Relaxed structures: Fm-3m Al(111) on P4/nmm InBi(001)

14 cells of Al(111) on 4 of InBi(001), with [1-21] along [100]; the film is strained by −0.1% and −1.1% in the plane and +0.7% along its normal. The learned potential PET-MAD placed the film on the substrate, for up to three pairs of terminations. DFT then relaxed up to 6 Å on each side of the interface, with the rest of the substrate held and the rest of the film rigid, and the same atoms of each slab alone.

The interface (Al84Bi24In24), relaxed in r2SCAN+rVV10:
132
Lattice="4.8673 0 0 0 19.4693 0 0 0 43.2" pbc="T T F"
Bi 0.013 2.441 7.583
Bi 0.013 7.308 7.583
Bi 0.013 12.176 7.583
Bi 0.013 17.043 7.583
In 0.002 0.005 9.372
In 2.447 2.437 9.37
In 0.002 4.872 9.372
In 2.447 7.305 9.37
In 0.002 9.74 9.372
In 2.447 12.172 9.37
In 0.002 14.607 9.372
In 2.447 17.039 9.37
Bi 2.433 0.004 11.255
Bi 2.433 4.871 11.255
Bi 2.433 9.739 11.255
Bi 2.433 14.606 11.255
Bi 0 2.434 12.579
Bi 0 7.301 12.579
Bi 0 12.168 12.579
Bi 0 17.036 12.579
In 0 0 14.476
In 2.434 2.434 14.476
In 0 4.867 14.476
In 2.434 7.301 14.476
In 0 9.735 14.476
In 2.434 12.168 14.476
In 0 14.602 14.476
In 2.434 17.036 14.476
Bi 2.434 0 16.373
Bi 2.434 4.867 16.373
Bi 2.434 9.735 16.373
Bi 2.434 14.602 16.373
Bi 0.041 2.435 17.68
Bi 0.01 7.294 17.662
Bi 4.836 12.168 17.668
Bi 0.001 17.041 17.659
In 4.755 -0.001 19.521
In 4.739 4.869 19.525
In 0.037 9.736 19.515
In 0.056 14.603 19.515
In 2.427 17.033 19.547
In 2.443 2.437 19.589
In 2.432 7.313 19.553
In 2.413 12.177 19.567
Bi 2.476 9.737 21.436
Bi 2.498 14.616 21.44
Bi 2.309 19.451 21.448
Bi 2.292 4.893 21.455
Al 1.165 1.024 24.132
Al 3.609 2.394 24.146
Al 1.167 3.763 24.132
Al 3.649 5.181 24.107
Al 1.176 6.582 24.14
Al 3.609 7.95 24.117
Al 1.151 9.339 24.13
Al 3.626 10.754 24.108
Al 3.623 13.504 24.108
Al 1.149 14.916 24.131
Al 3.61 16.309 24.113
Al 1.176 17.678 24.145
Al 3.647 19.075 24.106
Al 1.178 12.13 24.168
Al 2.797 1.002 26.466
Al 0.359 2.395 26.495
Al 2.798 3.787 26.468
Al 0.367 5.177 26.486
Al 2.803 6.566 26.474
Al 0.357 7.952 26.49
Al 2.79 9.347 26.452
Al 0.359 10.742 26.492
Al 2.804 12.129 26.487
Al 0.359 13.516 26.492
Al 2.789 14.911 26.451
Al 0.357 16.306 26.49
Al 2.803 17.692 26.476
Al 0.366 19.08 26.487
Al 4.403 1.004 28.82
Al 1.97 2.395 28.82
Al 4.403 3.785 28.82
Al 1.97 5.176 28.82
Al 4.403 6.567 28.82
Al 1.97 7.957 28.82
Al 4.403 9.348 28.82
Al 1.97 10.739 28.82
Al 4.403 12.129 28.82
Al 1.97 13.52 28.82
Al 4.403 14.911 28.82
Al 1.97 16.301 28.82
Al 4.403 17.692 28.82
Al 1.97 19.083 28.82
Al 1.158 1.004 31.132
Al 3.592 2.395 31.132
Al 1.158 3.785 31.132
Al 3.592 5.176 31.132
Al 1.158 6.567 31.132
Al 3.592 7.957 31.132
Al 1.158 9.348 31.132
Al 3.592 10.739 31.132
Al 1.158 12.129 31.132
Al 3.592 13.52 31.132
Al 1.158 14.911 31.132
Al 3.592 16.301 31.132
Al 1.158 17.692 31.132
Al 3.592 19.083 31.132
Al 2.779 1 33.438
Al 0.345 2.39 33.438
Al 2.779 3.781 33.438
Al 0.345 5.171 33.438
Al 2.779 6.562 33.438
Al 0.345 7.953 33.438
Al 2.779 9.344 33.438
Al 0.345 10.734 33.438
Al 2.779 12.125 33.438
Al 0.345 13.515 33.438
Al 2.779 14.906 33.438
Al 0.345 16.297 33.438
Al 2.779 17.688 33.438
Al 0.345 19.078 33.438
Al 4.397 0.994 35.765
Al 1.964 2.384 35.765
Al 4.397 3.775 35.765
Al 1.964 5.165 35.765
Al 4.397 6.556 35.765
Al 1.964 7.947 35.765
Al 4.397 9.338 35.765
Al 1.964 10.728 35.765
Al 4.397 12.119 35.765
Al 1.964 13.509 35.765
Al 4.397 14.9 35.765
Al 1.964 16.291 35.765
Al 4.397 17.681 35.765
Al 1.964 19.072 35.765

The strained slab of Fm-3m Al(111) alone (Al84), relaxed in r2SCAN+rVV10:
84
Lattice="4.8673 0 0 0 19.4693 0 0 0 25.6" pbc="T T F"
Al 1.171 1.007 7.011
Al 3.605 2.398 7.011
Al 1.171 3.789 7.011
Al 3.605 5.179 7.011
Al 1.171 6.57 7.011
Al 3.605 7.961 7.011
Al 1.171 9.351 7.011
Al 3.605 10.742 7.011
Al 1.171 12.133 7.011
Al 3.605 13.523 7.011
Al 1.171 14.914 7.011
Al 3.605 16.305 7.011
Al 1.171 17.695 7.011
Al 3.605 19.086 7.011
Al 2.793 1.005 9.338
Al 0.359 2.395 9.338
Al 2.793 3.786 9.338
Al 0.359 5.177 9.338
Al 2.793 6.567 9.338
Al 0.359 7.958 9.338
Al 2.793 9.349 9.338
Al 0.359 10.739 9.338
Al 2.793 12.13 9.338
Al 0.359 13.521 9.338
Al 2.793 14.911 9.338
Al 0.359 16.302 9.338
Al 2.793 17.693 9.338
Al 0.359 19.083 9.338
Al 4.407 1.006 11.644
Al 1.973 2.397 11.644
Al 4.407 3.788 11.644
Al 1.973 5.178 11.644
Al 4.407 6.569 11.644
Al 1.973 7.96 11.644
Al 4.407 9.35 11.644
Al 1.973 10.741 11.644
Al 4.407 12.132 11.644
Al 1.973 13.522 11.644
Al 4.407 14.913 11.644
Al 1.973 16.303 11.644
Al 4.407 17.694 11.644
Al 1.973 19.085 11.644
Al 1.162 1.006 13.956
Al 3.596 2.397 13.956
Al 1.162 3.788 13.956
Al 3.596 5.178 13.956
Al 1.162 6.569 13.956
Al 3.596 7.96 13.956
Al 1.162 9.35 13.956
Al 3.596 10.741 13.956
Al 1.162 12.132 13.956
Al 3.596 13.522 13.956
Al 1.162 14.913 13.956
Al 3.596 16.303 13.956
Al 1.162 17.694 13.956
Al 3.596 19.085 13.956
Al 2.783 1.002 16.262
Al 0.349 2.392 16.262
Al 2.783 3.783 16.262
Al 0.349 5.174 16.262
Al 2.783 6.564 16.262
Al 0.349 7.955 16.262
Al 2.783 9.346 16.262
Al 0.349 10.736 16.262
Al 2.783 12.127 16.262
Al 0.349 13.518 16.262
Al 2.783 14.908 16.262
Al 0.349 16.299 16.262
Al 2.783 17.69 16.262
Al 0.349 19.08 16.262
Al 4.401 0.996 18.589
Al 1.968 2.386 18.589
Al 4.401 3.777 18.589
Al 1.968 5.168 18.589
Al 4.401 6.558 18.589
Al 1.968 7.949 18.589
Al 4.401 9.34 18.589
Al 1.968 10.73 18.589
Al 4.401 12.121 18.589
Al 1.968 13.512 18.589
Al 4.401 14.902 18.589
Al 1.968 16.293 18.589
Al 4.401 17.684 18.589
Al 1.968 19.074 18.589
